Relaxed crystal structures

RbGeICl2 (Cm), relaxed in r2SCAN+rVV10:
{"group": "Cm", "cell": {"a": 7.682, "b": 7.532, "c": 5.999, "beta": 92}, "sites": [["Rb", "2a", 0, 0, 0], ["Ge", "2a", 0.4783, 0, 0.3862], ["I", "2a", 0.5083, 0, 0.8612], ["Cl", "4b", 0.2727, 0.2311, 0.3609]]}

RbGeBr3 (R3m), relaxed in r2SCAN+rVV10:
{"group": "R3m", "cell": {"a": 7.724, "c": 9.772}, "sites": [["Rb", "3a", 0, 0, 0], ["Ge", "3a", 0, 0, 0.4864], ["Br", "9b", 0.1628, -0.1628, 0.3494]]}

RbSnBr3 (R3c), relaxed in r2SCAN+rVV10:
{"group": "R3c", "cell": {"a": 8.414, "c": 17.993}, "sites": [["Rb", "6a", 0, 0, 0.272], ["Sn", "6a", 0, 0, 0.0191], ["Br", "18b", 0.4272, 0.0415, 0.2638]]}

RbIO3 (R3m), relaxed in r2SCAN+rVV10:
{"group": "R3m", "cell": {"a": 6.337, "c": 7.775}, "sites": [["Rb", "3a", 0, 0, 0], ["I", "3a", 0, 0, 0.4868], ["O", "9b", 0.1457, -0.1457, 0.3752]]}

RbPb2IO6 (R3), relaxed in r2SCAN+rVV10:
{"group": "R3", "cell": {"a": 6.222, "c": 14.157}, "sites": [["Rb", "3a", 0, 0, 0.258], ["Pb", "3a", 0, 0, 0.7787], ["I", "3a", 0, 0, 0.0042], ["Pb", "3a", 0, 0, 0.5095], ["O", "9b", 0.4822, 0.0626, 0.2513], ["O", "9b", 0.5388, 0.9467, 0.7436]]}

RbTlTe2O6 (R3m), relaxed in r2SCAN+rVV10:
{"group": "R3m", "cell": {"a": 5.844, "c": 14.387}, "sites": [["Rb", "3a", 0, 0, 0], ["Tl", "3a", 0, 0, 0.498], ["Te", "3a", 0, 0, 0.2475], ["Te", "3a", 0, 0, 0.7414], ["O", "9b", 0.161, 0.839, 0.3352], ["O", "9b", 0.1753, 0.8247, 0.8429]]}

RbPb3O3F3 (R3), relaxed in r2SCAN+rVV10:
{"group": "R3", "cell": {"a": 6.45, "c": 15.414}, "sites": [["Rb", "3a", 0, 0, 0.26], ["Pb", "3a", 0, 0, 0.8038], ["Pb", "3a", 0, 0, 1.0019], ["Pb", "3a", 0, 0, 0.5237], ["O", "9b", 0.4723, 0.0445, 0.2465], ["F", "9b", 0.5505, 0.953, 0.7578]]}
